Relaxed structures from a DFT study of the fcc Al(111) / 3.2 O atoms per nm² / fcc Al(111) junction

They can include metastable forms and reference structures, such as a clean host or a free molecule. Learned potentials proposed many of the starting structures, and made any amorphous part.

The stack (89 Al and 2 O atoms), relaxed in r2SCAN under constraints:
91
Lattice="8.4739 0 0 -4.237 7.3387 0 0 0 35" pbc="T T F"
Al 0 1.631 6.5
Al 2.825 1.631 6.5
Al 5.649 1.631 6.5
Al -1.412 4.077 6.5
Al 1.412 4.077 6.5
Al 4.237 4.077 6.5
Al -2.825 6.523 6.5
Al 0 6.523 6.5
Al 2.825 6.523 6.5
Al 1.412 0.815 8.806
Al 4.237 0.815 8.806
Al 7.062 0.815 8.806
Al 0 3.262 8.806
Al 2.825 3.262 8.806
Al 5.649 3.262 8.806
Al -1.412 5.708 8.806
Al 1.412 5.708 8.806
Al 4.237 5.708 8.806
Al -0.002 0.004 11.094
Al 2.828 0.002 11.117
Al 5.651 0.002 11.132
Al -1.413 2.448 11.109
Al 1.411 2.452 11.104
Al 4.239 2.457 11.118
Al -2.826 4.9 11.107
Al 0.002 4.901 11.11
Al 2.828 4.899 11.093
Al 0.013 1.595 13.381
Al 2.826 1.63 13.406
Al 5.642 1.63 13.431
Al -1.437 4.09 13.395
Al 1.447 4.083 13.387
Al 4.228 4.089 13.423
Al -2.841 6.519 13.427
Al -0.001 6.528 13.432
Al 2.84 6.51 13.439
Al 0.157 3.165 15.596
Al 5.543 3.373 15.746
Al -1.568 5.733 15.744
Al 7.136 0.686 15.763
Al 1.436 0.775 15.764
Al 4.253 0.8 15.761
Al 2.867 3.258 15.771
Al 1.554 5.7 15.76
O -1.382 2.487 16.361
O -0.026 4.836 16.361
Al 4.239 2.436 18.131
Al 2.856 4.883 18.107
Al 5.608 4.904 18.113
Al -1.406 7.325 18.13
Al 1.435 7.314 18.134
Al 4.248 7.307 18.111
Al -1.397 2.421 18.245
Al 1.458 2.411 18.159
Al 0.024 4.883 18.244
Al 0.028 1.587 20.478
Al 2.854 1.601 20.462
Al 5.654 1.602 20.475
Al -1.402 4.063 20.481
Al 1.447 4.054 20.487
Al 4.25 4.052 20.467
Al -2.808 6.503 20.466
Al 0.015 6.513 20.479
Al 2.844 6.5 20.474
Al 1.435 0.791 22.781
Al 4.253 0.793 22.795
Al 7.08 0.792 22.779
Al 0.019 3.239 22.789
Al 2.844 3.233 22.783
Al 5.666 3.238 22.782
Al -1.398 5.684 22.786
Al 1.435 5.684 22.787
Al 4.257 5.68 22.786
Al -1.392 2.427 25.081
Al 1.433 2.427 25.081
Al 4.257 2.427 25.081
Al -2.804 4.873 25.081
Al 0.02 4.873 25.081
Al 2.845 4.873 25.081
Al -4.216 7.319 25.081
Al -1.392 7.319 25.081
Al 1.433 7.319 25.081
Al 0.02 1.611 27.387
Al 2.845 1.611 27.387
Al 5.67 1.611 27.387
Al -1.392 4.058 27.387
Al 1.433 4.058 27.387
Al 4.257 4.058 27.387
Al -2.804 6.504 27.387
Al 0.02 6.504 27.387
Al 2.845 6.504 27.387

The stack (90 Al and 2 O atoms), relaxed in r2SCAN under constraints:
92
Lattice="8.4739 0 0 -4.237 7.3387 0 0 0 35" pbc="T T F"
Al 0 1.631 6.5
Al 2.825 1.631 6.5
Al 5.649 1.631 6.5
Al -1.412 4.077 6.5
Al 1.412 4.077 6.5
Al 4.237 4.077 6.5
Al -2.825 6.523 6.5
Al 0 6.523 6.5
Al 2.825 6.523 6.5
Al 1.412 0.815 8.806
Al 4.237 0.815 8.806
Al 7.062 0.815 8.806
Al 0 3.262 8.806
Al 2.825 3.262 8.806
Al 5.649 3.262 8.806
Al -1.412 5.708 8.806
Al 1.412 5.708 8.806
Al 4.237 5.708 8.806
Al -0.002 0.011 11.115
Al 2.825 0.008 11.109
Al 5.649 0.01 11.118
Al -1.414 2.452 11.114
Al 1.407 2.452 11.109
Al 4.239 2.453 11.112
Al -2.824 4.899 11.107
Al -0.006 4.903 11.089
Al 2.827 4.901 11.11
Al -0.005 1.635 13.441
Al 2.812 1.613 13.411
Al 5.659 1.625 13.449
Al -1.409 4.082 13.411
Al 1.378 4.098 13.371
Al 4.245 4.098 13.407
Al -2.829 6.531 13.423
Al -0.003 6.519 13.415
Al 2.82 6.526 13.441
Al 2.746 3.31 15.556
Al 4.228 0.721 15.745
Al 5.727 3.32 15.738
Al 1.409 0.805 15.764
Al 7.068 0.815 15.774
Al 0.02 3.271 15.777
Al -1.396 5.7 15.76
Al 1.419 5.686 15.773
Al 4.249 5.721 15.763
O 4.176 2.487 16.43
Al 8.462 0.012 18.139
Al -1.398 2.449 18.139
Al 1.266 2.364 18.09
Al -2.786 4.943 18.143
Al -0.024 4.914 18.144
Al 2.83 5.063 18.086
Al -1.431 7.287 18.14
Al 1.414 7.331 18.141
Al 4.404 2.354 18.27
O 2.823 3.265 18.566
Al 1.388 0.825 20.5
Al 4.217 0.809 20.536
Al 7.043 0.827 20.511
Al -0.024 3.28 20.498
Al 2.796 3.284 20.532
Al 5.645 3.289 20.537
Al -1.427 5.721 20.511
Al 1.388 5.726 20.495
Al 4.218 5.725 20.498
Al -0.018 1.643 22.815
Al 2.803 1.647 22.826
Al 5.638 1.644 22.824
Al -1.424 4.099 22.82
Al 1.397 4.097 22.825
Al 4.216 4.098 22.823
Al -2.833 6.537 22.813
Al -0.023 6.534 22.822
Al 2.808 6.543 22.814
Al 2.808 0.01 25.117
Al 5.633 0.01 25.117
Al 8.458 0.01 25.117
Al 1.396 2.456 25.117
Al 4.221 2.456 25.117
Al 7.045 2.456 25.117
Al -0.016 4.902 25.117
Al 2.808 4.902 25.117
Al 5.633 4.902 25.117
Al 1.396 0.825 27.423
Al 4.221 0.825 27.423
Al 7.045 0.825 27.423
Al -0.016 3.271 27.423
Al 2.808 3.271 27.423
Al 5.633 3.271 27.423
Al -1.429 5.718 27.423
Al 1.396 5.718 27.423
Al 4.221 5.718 27.423

The stack (88 Al and 2 O atoms), relaxed in r2SCAN under constraints:
90
Lattice="8.4739 0 0 -4.237 7.3387 0 0 0 35" pbc="T T F"
Al 0 1.631 6.5
Al 2.825 1.631 6.5
Al 5.649 1.631 6.5
Al -1.412 4.077 6.5
Al 1.412 4.077 6.5
Al 4.237 4.077 6.5
Al -2.825 6.523 6.5
Al 0 6.523 6.5
Al 2.825 6.523 6.5
Al 1.412 0.815 8.806
Al 4.237 0.815 8.806
Al 7.062 0.815 8.806
Al 0 3.262 8.806
Al 2.825 3.262 8.806
Al 5.649 3.262 8.806
Al -1.412 5.708 8.806
Al 1.412 5.708 8.806
Al 4.237 5.708 8.806
Al 0.004 0.002 11.114
Al 2.822 0 11.112
Al 5.657 0.005 11.11
Al 4.241 2.45 11.091
Al -1.405 2.452 11.087
Al 1.414 2.455 11.115
Al -2.817 4.899 11.107
Al 0 4.885 11.104
Al 2.827 4.898 11.119
Al -0.01 1.634 13.402
Al 2.819 1.64 13.385
Al 5.681 1.635 13.383
Al -1.426 4.054 13.442
Al 1.402 4.086 13.434
Al 4.235 4.084 13.421
Al -2.841 6.498 13.411
Al 0.01 6.494 13.388
Al 2.811 6.514 13.445
Al 4.502 0.748 15.663
Al 1.408 0.834 15.707
Al 2.797 3.366 15.727
Al 7.142 0.795 15.778
Al 0.019 3.273 15.784
Al -1.549 5.489 15.771
Al 4.182 5.719 15.769
O -1.273 7.274 16.322
O 4.148 2.353 16.369
Al -1.337 2.421 18.13
Al 1.44 2.439 18.143
Al 0.05 4.847 18.126
Al -2.776 4.863 18.142
Al 2.845 4.883 18.1
Al -4.176 7.324 18.127
Al 1.511 7.285 18.125
Al 4.345 2.446 18.16
Al -1.33 7.286 18.218
Al 2.896 1.611 20.443
Al 4.294 4.058 20.449
Al 2.892 6.486 20.449
Al 0.066 1.595 20.457
Al 5.724 1.59 20.465
Al -1.344 4.044 20.466
Al 1.474 4.045 20.455
Al -2.767 6.486 20.459
Al 0.069 6.482 20.486
Al 1.476 0.782 22.778
Al 4.301 0.788 22.774
Al 7.133 0.777 22.77
Al 0.065 3.225 22.767
Al 2.891 3.229 22.767
Al 5.715 3.228 22.775
Al -1.348 5.677 22.77
Al 1.484 5.676 22.779
Al 4.301 5.673 22.772
Al -1.347 2.418 25.068
Al 1.478 2.418 25.068
Al 4.302 2.418 25.068
Al -2.759 4.864 25.068
Al 0.065 4.864 25.068
Al 2.89 4.864 25.068
Al -4.172 7.31 25.068
Al -1.347 7.31 25.068
Al 1.478 7.31 25.068
Al 0.065 1.602 27.374
Al 2.89 1.602 27.374
Al 5.715 1.602 27.374
Al -1.347 4.049 27.374
Al 1.478 4.049 27.374
Al 4.302 4.049 27.374
Al -2.759 6.495 27.374
Al 0.065 6.495 27.374
Al 2.89 6.495 27.374

The stack (87 Al and 2 O atoms), relaxed in r2SCAN under constraints:
89
Lattice="8.4739 0 0 -4.237 7.3387 0 0 0 35" pbc="T T F"
Al 0 1.631 6.5
Al 2.825 1.631 6.5
Al 5.649 1.631 6.5
Al -1.412 4.077 6.5
Al 1.412 4.077 6.5
Al 4.237 4.077 6.5
Al -2.825 6.523 6.5
Al 0 6.523 6.5
Al 2.825 6.523 6.5
Al 1.412 0.815 8.806
Al 4.237 0.815 8.806
Al 7.062 0.815 8.806
Al 0 3.262 8.806
Al 2.825 3.262 8.806
Al 5.649 3.262 8.806
Al -1.412 5.708 8.806
Al 1.412 5.708 8.806
Al 4.237 5.708 8.806
Al 0 0.01 11.102
Al 2.824 0.007 11.103
Al 5.65 0.01 11.099
Al 1.411 2.447 11.097
Al 4.238 2.449 11.11
Al 7.06 2.444 11.124
Al -2.821 4.891 11.106
Al -0.005 4.884 11.112
Al 2.831 4.884 11.106
Al -0.016 1.628 13.434
Al 2.821 1.63 13.41
Al 1.412 4.072 13.39
Al -2.826 6.513 13.396
Al -0.007 6.511 13.375
Al 2.826 6.504 13.369
Al 5.638 1.652 13.451
Al -1.424 4.057 13.472
Al 4.245 4.064 13.471
Al 1.412 0.788 15.713
Al 4.191 0.778 15.706
Al 7.011 0.759 15.663
Al 0.077 3.312 15.712
Al 2.808 3.264 15.716
Al -1.4 5.692 15.726
Al 1.415 5.71 15.738
Al 4.256 5.682 15.715
O 7.18 0.948 17.442
O 5.657 3.113 17.655
Al 4.022 2.463 18.003
Al -2.807 4.89 18.019
Al 2.832 0.035 18.059
Al -1.182 2.577 18.143
Al 2.787 4.893 18.079
Al 0.054 4.983 18.074
Al 4.253 7.252 18.117
Al 0.062 1.664 20.418
Al 2.861 1.666 20.357
Al 1.432 4.097 20.394
Al 4.236 4.1 20.427
Al -2.786 6.541 20.406
Al 2.842 6.542 20.422
Al 0.047 6.586 20.377
Al 5.681 1.648 20.534
Al -1.357 4.131 20.451
Al 1.44 0.828 22.721
Al 4.242 0.83 22.737
Al 7.102 0.826 22.744
Al 0.032 3.287 22.723
Al 2.841 3.273 22.72
Al -1.386 5.738 22.721
Al 1.431 5.719 22.721
Al 4.262 5.728 22.714
Al 5.674 3.299 22.751
Al 0.025 0.028 25.025
Al 2.85 0.028 25.025
Al 5.675 0.028 25.025
Al -1.387 2.474 25.025
Al 1.438 2.474 25.025
Al 4.262 2.474 25.025
Al -2.799 4.921 25.025
Al 0.025 4.921 25.025
Al 2.85 4.921 25.025
Al 0.025 1.659 27.331
Al 2.85 1.659 27.331
Al 5.675 1.659 27.331
Al -1.387 4.105 27.331
Al 1.438 4.105 27.331
Al 4.262 4.105 27.331
Al -2.799 6.551 27.331
Al 0.025 6.551 27.331
Al 2.85 6.551 27.331

One of the parted halves (45 Al and 2 O atoms), relaxed in r2SCAN with the first 18 atoms held:
47
Lattice="8.4739 0 0 -4.237 7.3387 0 0 0 35" pbc="T T F"
Al 0.026 0.028 25.1
Al 2.851 0.028 25.1
Al 5.675 0.028 25.1
Al -1.386 2.474 25.1
Al 1.438 2.474 25.1
Al 4.263 2.474 25.1
Al -2.799 4.921 25.1
Al 0.026 4.921 25.1
Al 2.851 4.921 25.1
Al 0.026 1.659 27.406
Al 2.851 1.659 27.406
Al 5.675 1.659 27.406
Al -1.386 4.105 27.406
Al 1.438 4.105 27.406
Al 4.263 4.105 27.406
Al -2.799 6.551 27.406
Al 0.026 6.551 27.406
Al 2.851 6.551 27.406
O 1.424 5.725 17.324
O 4.279 5.725 17.324
Al 2.852 4.773 17.953
Al 0.05 0.042 18.125
Al 5.653 0.041 18.126
Al -1.386 2.409 18.05
Al 1.431 2.397 18.138
Al 4.272 2.396 18.138
Al -2.752 4.852 18.061
Al -0.019 4.852 18.061
Al 2.851 0.039 18.249
Al -1.386 4.076 20.441
Al 1.445 4.081 20.433
Al 4.257 4.081 20.432
Al 2.851 6.54 20.436
Al 0.021 1.655 20.492
Al 2.851 1.655 20.503
Al 5.681 1.655 20.492
Al -2.803 6.526 20.474
Al 0.032 6.526 20.474
Al 1.435 0.832 22.784
Al 4.267 0.832 22.784
Al 7.088 0.834 22.778
Al 0.029 3.28 22.781
Al 2.851 3.281 22.782
Al 5.672 3.28 22.781
Al -1.386 5.713 22.764
Al 1.442 5.713 22.775
Al 4.26 5.713 22.775

One of the parted halves (45 Al and 2 O atoms), relaxed in r2SCAN with the first 18 atoms held:
47
Lattice="8.4739 0 0 -4.237 7.3387 0 0 0 35" pbc="T T F"
Al 0 1.631 6.5
Al 2.825 1.631 6.5
Al 5.649 1.631 6.5
Al -1.412 4.077 6.5
Al 1.412 4.077 6.5
Al 4.237 4.077 6.5
Al -2.825 6.523 6.5
Al 0 6.523 6.5
Al 2.825 6.523 6.5
Al 1.412 0.815 8.806
Al 4.237 0.815 8.806
Al 7.062 0.815 8.806
Al 0 3.262 8.806
Al 2.825 3.262 8.806
Al 5.649 3.262 8.806
Al -1.412 5.708 8.806
Al 1.412 5.708 8.806
Al 4.237 5.708 8.806
Al 0.009 0.009 11.129
Al 2.821 0.013 11.133
Al 5.652 0.013 11.113
Al -1.408 2.46 11.121
Al 1.419 2.458 11.132
Al 4.229 2.465 11.133
Al -2.829 4.908 11.132
Al 0.007 4.906 11.121
Al 2.828 4.905 11.132
Al 5.648 1.648 13.397
Al 0.015 1.655 13.422
Al -1.414 4.104 13.414
Al -0.005 6.549 13.416
Al 2.831 6.532 13.424
Al 2.833 1.649 13.468
Al 1.405 4.102 13.469
Al 4.238 4.093 13.469
Al -2.819 6.54 13.455
Al 7.057 0.836 15.661
Al 5.713 3.263 15.738
Al 4.294 0.792 15.754
Al -0.021 3.276 15.763
Al -1.368 5.72 15.84
Al 1.411 5.766 15.773
Al 4.292 5.763 15.85
Al 1.422 0.762 15.862
Al 2.94 3.216 15.937
O 1.412 2.454 16.583
O 2.832 4.917 16.586

One of the parted halves (54 Al atoms), relaxed in r2SCAN with the first 18 atoms held:
54
Lattice="8.4739 0 0 -4.237 7.3387 0 0 0 35" pbc="T T F"
Al 0 1.631 6.5
Al 2.825 1.631 6.5
Al 5.649 1.631 6.5
Al -1.412 4.077 6.5
Al 1.412 4.077 6.5
Al 4.237 4.077 6.5
Al -2.825 6.523 6.5
Al 0 6.523 6.5
Al 2.825 6.523 6.5
Al 1.412 0.815 8.806
Al 4.237 0.815 8.806
Al 7.062 0.815 8.806
Al 0 3.262 8.806
Al 2.825 3.262 8.806
Al 5.649 3.262 8.806
Al -1.412 5.708 8.806
Al 1.412 5.708 8.806
Al 4.237 5.708 8.806
Al 1.412 2.444 11.115
Al 4.237 2.445 11.115
Al 7.061 2.445 11.115
Al 0 4.891 11.116
Al 2.824 4.891 11.115
Al 5.649 4.891 11.116
Al -1.413 7.337 11.115
Al 1.412 7.337 11.115
Al 4.236 7.337 11.115
Al -0.001 1.622 13.438
Al 2.823 1.622 13.439
Al 5.648 1.623 13.437
Al -1.413 4.068 13.439
Al 1.412 4.069 13.438
Al 4.237 4.069 13.438
Al -2.825 6.514 13.438
Al -0.001 6.515 13.438
Al 2.824 6.515 13.438
Al 1.411 0.805 15.748
Al 4.235 0.804 15.749
Al 7.06 0.804 15.749
Al -0.002 3.251 15.748
Al 2.823 3.251 15.749
Al 5.647 3.25 15.749
Al -1.413 5.697 15.749
Al 1.411 5.696 15.749
Al 4.236 5.697 15.748
Al 1.41 2.434 18.079
Al 4.234 2.433 18.081
Al 7.059 2.433 18.081
Al -0.002 4.879 18.079
Al 2.822 4.879 18.08
Al 5.647 4.88 18.081
Al -1.414 7.326 18.081
Al 1.41 7.325 18.079
Al 4.235 7.326 18.08

One of the parted halves (36 Al and 2 O atoms), relaxed in r2SCAN with the first 18 atoms held:
38
Lattice="8.4739 0 0 -4.237 7.3387 0 0 0 35" pbc="T T F"
Al 0.026 0.028 25.1
Al 2.851 0.028 25.1
Al 5.675 0.028 25.1
Al -1.386 2.474 25.1
Al 1.438 2.474 25.1
Al 4.263 2.474 25.1
Al -2.799 4.921 25.1
Al 0.026 4.921 25.1
Al 2.851 4.921 25.1
Al 0.026 1.659 27.406
Al 2.851 1.659 27.406
Al 5.675 1.659 27.406
Al -1.386 4.105 27.406
Al 1.438 4.105 27.406
Al 4.263 4.105 27.406
Al -2.799 6.551 27.406
Al 0.026 6.551 27.406
Al 2.851 6.551 27.406
O 2.846 0.03 19.712
O 0.035 4.899 19.712
Al 2.865 1.723 20.432
Al 1.502 4.073 20.447
Al 4.288 4.115 20.446
Al 0.132 6.604 20.368
Al 5.718 1.693 20.543
Al -1.401 4.064 20.508
Al -2.823 6.543 20.525
Al 2.904 6.558 20.548
Al 0.015 1.641 20.624
Al 1.449 0.83 22.837
Al 4.267 0.839 22.794
Al 0.028 3.301 22.837
Al 2.854 3.288 22.797
Al 5.669 3.289 22.841
Al -1.395 5.728 22.795
Al 1.432 5.736 22.796
Al 4.263 5.723 22.84
Al 7.082 0.83 22.862

One of the parted halves (45 Al and 2 O atoms), relaxed in r2SCAN with the first 18 atoms held:
47
Lattice="8.4739 0 0 -4.237 7.3387 0 0 0 35" pbc="T T F"
Al 0.026 0.028 25.1
Al 2.851 0.028 25.1
Al 5.675 0.028 25.1
Al -1.386 2.474 25.1
Al 1.438 2.474 25.1
Al 4.263 2.474 25.1
Al -2.799 4.921 25.1
Al 0.026 4.921 25.1
Al 2.851 4.921 25.1
Al 0.026 1.659 27.406
Al 2.851 1.659 27.406
Al 5.675 1.659 27.406
Al -1.386 4.105 27.406
Al 1.438 4.105 27.406
Al 4.263 4.105 27.406
Al -2.799 6.551 27.406
Al 0.026 6.551 27.406
Al 2.851 6.551 27.406
O 0.033 3.264 17.321
O -1.387 5.728 17.323
Al 2.861 0.081 18.044
Al 0.142 4.966 17.969
Al -1.388 2.416 18.133
Al 1.493 2.419 18.056
Al 4.307 2.462 18.066
Al -2.82 4.906 18.143
Al 0.021 0.007 18.245
Al 5.732 0.051 18.152
Al 2.915 4.919 18.168
Al -1.394 4.08 20.437
Al 1.44 4.089 20.437
Al 0.035 6.533 20.438
Al 2.856 1.642 20.45
Al 5.67 1.633 20.49
Al 0.032 1.651 20.482
Al 4.262 4.078 20.492
Al -2.783 6.528 20.484
Al 2.85 6.534 20.509
Al 1.448 0.835 22.777
Al 4.259 0.831 22.773
Al 7.091 0.83 22.793
Al 0.029 3.277 22.774
Al 2.847 3.275 22.774
Al 5.683 3.276 22.785
Al -1.379 5.724 22.774
Al 1.431 5.718 22.773
Al 4.268 5.722 22.785

One of the parted halves (45 Al and 2 O atoms), relaxed in r2SCAN with the first 18 atoms held:
47
Lattice="8.4739 0 0 -4.237 7.3387 0 0 0 35" pbc="T T F"
Al 0 1.631 6.5
Al 2.825 1.631 6.5
Al 5.649 1.631 6.5
Al -1.412 4.077 6.5
Al 1.412 4.077 6.5
Al 4.237 4.077 6.5
Al -2.825 6.523 6.5
Al 0 6.523 6.5
Al 2.825 6.523 6.5
Al 1.412 0.815 8.806
Al 4.237 0.815 8.806
Al 7.062 0.815 8.806
Al 0 3.262 8.806
Al 2.825 3.262 8.806
Al 5.649 3.262 8.806
Al -1.412 5.708 8.806
Al 1.412 5.708 8.806
Al 4.237 5.708 8.806
Al 0.006 0.019 11.133
Al 2.816 0.012 11.132
Al 5.643 0.014 11.121
Al -1.409 2.462 11.132
Al 1.408 2.459 11.132
Al 4.228 2.46 11.121
Al -2.822 4.906 11.133
Al -0.011 4.901 11.129
Al 2.821 4.906 11.114
Al 5.649 1.659 13.414
Al 1.404 4.086 13.424
Al 4.24 4.103 13.416
Al -0.018 6.548 13.422
Al 2.824 6.541 13.398
Al -0.003 1.648 13.469
Al 2.83 1.657 13.47
Al -1.42 4.094 13.456
Al -2.835 6.542 13.468
Al 6.995 0.818 15.738
Al 1.415 5.73 15.661
Al 4.256 0.831 15.763
Al 2.824 3.322 15.773
Al 5.602 3.275 15.84
Al 4.178 5.686 15.754
Al 1.294 0.772 15.938
Al -0.057 3.319 15.85
Al -1.425 5.657 15.863
O 2.822 0.009 16.584
O 1.403 2.474 16.586

One of the parted halves (45 Al atoms), relaxed in r2SCAN with the first 18 atoms held:
45
Lattice="8.4739 0 0 -4.237 7.3387 0 0 0 35" pbc="T T F"
Al 0.026 0.028 25.1
Al 2.851 0.028 25.1
Al 5.675 0.028 25.1
Al -1.386 2.474 25.1
Al 1.438 2.474 25.1
Al 4.263 2.474 25.1
Al -2.799 4.921 25.1
Al 0.026 4.921 25.1
Al 2.851 4.921 25.1
Al 0.026 1.659 27.406
Al 2.851 1.659 27.406
Al 5.675 1.659 27.406
Al -1.386 4.105 27.406
Al 1.438 4.105 27.406
Al 4.263 4.105 27.406
Al -2.799 6.551 27.406
Al 0.026 6.551 27.406
Al 2.851 6.551 27.406
Al 0.026 0.022 18.085
Al 2.851 0.023 18.085
Al 5.676 0.023 18.086
Al -1.386 2.469 18.084
Al 1.439 2.469 18.086
Al 4.263 2.469 18.085
Al -2.798 4.915 18.085
Al 0.026 4.915 18.085
Al 2.851 4.915 18.084
Al 0.026 1.646 20.445
Al 2.851 1.647 20.445
Al 5.675 1.646 20.445
Al -1.386 4.092 20.445
Al 1.438 4.093 20.445
Al 4.263 4.093 20.445
Al -2.799 6.539 20.445
Al 0.026 6.539 20.445
Al 2.85 6.539 20.445
Al 1.438 0.837 22.772
Al 4.263 0.837 22.772
Al 7.088 0.837 22.771
Al 0.026 3.283 22.772
Al 2.851 3.283 22.772
Al 5.675 3.283 22.772
Al -1.386 5.73 22.771
Al 1.438 5.73 22.773
Al 4.263 5.729 22.772

One of the parted halves (45 Al and 1 O atoms), relaxed in r2SCAN with the first 18 atoms held:
46
Lattice="8.4739 0 0 -4.237 7.3387 0 0 0 35" pbc="T T F"
Al 0 1.631 6.5
Al 2.825 1.631 6.5
Al 5.649 1.631 6.5
Al -1.412 4.077 6.5
Al 1.412 4.077 6.5
Al 4.237 4.077 6.5
Al -2.825 6.523 6.5
Al 0 6.523 6.5
Al 2.825 6.523 6.5
Al 1.412 0.815 8.806
Al 4.237 0.815 8.806
Al 7.062 0.815 8.806
Al 0 3.262 8.806
Al 2.825 3.262 8.806
Al 5.649 3.262 8.806
Al -1.412 5.708 8.806
Al 1.412 5.708 8.806
Al 4.237 5.708 8.806
Al 0.005 0.011 11.135
Al 2.819 0.011 11.134
Al 5.649 0.012 11.126
Al -1.409 2.463 11.133
Al 1.412 2.461 11.13
Al 4.233 2.463 11.133
Al -2.825 4.905 11.136
Al 0.001 4.902 11.127
Al 2.824 4.902 11.127
Al 5.649 1.66 13.425
Al -0.007 6.537 13.427
Al 2.832 6.537 13.427
Al 0.002 1.656 13.46
Al 2.823 1.656 13.46
Al -1.41 4.102 13.459
Al 1.412 4.094 13.462
Al 4.235 4.103 13.459
Al -2.825 6.534 13.458
Al 4.262 0.813 15.727
Al 7.037 0.813 15.727
Al 1.412 5.759 15.75
Al -0.032 3.311 15.843
Al 2.858 3.312 15.842
Al 5.65 3.288 15.82
Al -1.406 5.73 15.842
Al 4.232 5.73 15.843
Al 1.413 0.779 15.858
O 1.413 2.459 16.606

One of the parted halves (45 Al and 1 O atoms), relaxed in r2SCAN with the first 18 atoms held:
46
Lattice="8.4739 0 0 -4.237 7.3387 0 0 0 35" pbc="T T F"
Al 0.026 0.028 25.1
Al 2.851 0.028 25.1
Al 5.675 0.028 25.1
Al -1.386 2.474 25.1
Al 1.438 2.474 25.1
Al 4.263 2.474 25.1
Al -2.799 4.921 25.1
Al 0.026 4.921 25.1
Al 2.851 4.921 25.1
Al 0.026 1.659 27.406
Al 2.851 1.659 27.406
Al 5.675 1.659 27.406
Al -1.386 4.105 27.406
Al 1.438 4.105 27.406
Al 4.263 4.105 27.406
Al -2.799 6.551 27.406
Al 0.026 6.551 27.406
Al 2.851 6.551 27.406
O 1.431 0.817 17.307
Al 1.435 2.498 18.053
Al 0.016 4.888 18.064
Al 2.851 4.889 18.064
Al -1.358 7.308 18.07
Al 1.433 7.332 18.087
Al 4.221 7.306 18.069
Al -1.416 2.467 18.179
Al 4.283 2.468 18.179
Al -2.802 4.861 18.157
Al 0.025 1.627 20.446
Al 2.845 1.628 20.446
Al 1.436 4.089 20.449
Al -2.802 6.528 20.446
Al 0.021 6.52 20.448
Al 2.849 6.52 20.448
Al 5.672 1.623 20.481
Al -1.382 4.085 20.48
Al 4.253 4.086 20.479
Al 1.437 0.827 22.776
Al 4.258 0.825 22.774
Al 7.091 0.824 22.773
Al 0.031 3.276 22.772
Al 2.844 3.275 22.772
Al 5.674 3.275 22.78
Al -1.388 5.724 22.779
Al 1.437 5.721 22.771
Al 4.263 5.724 22.78
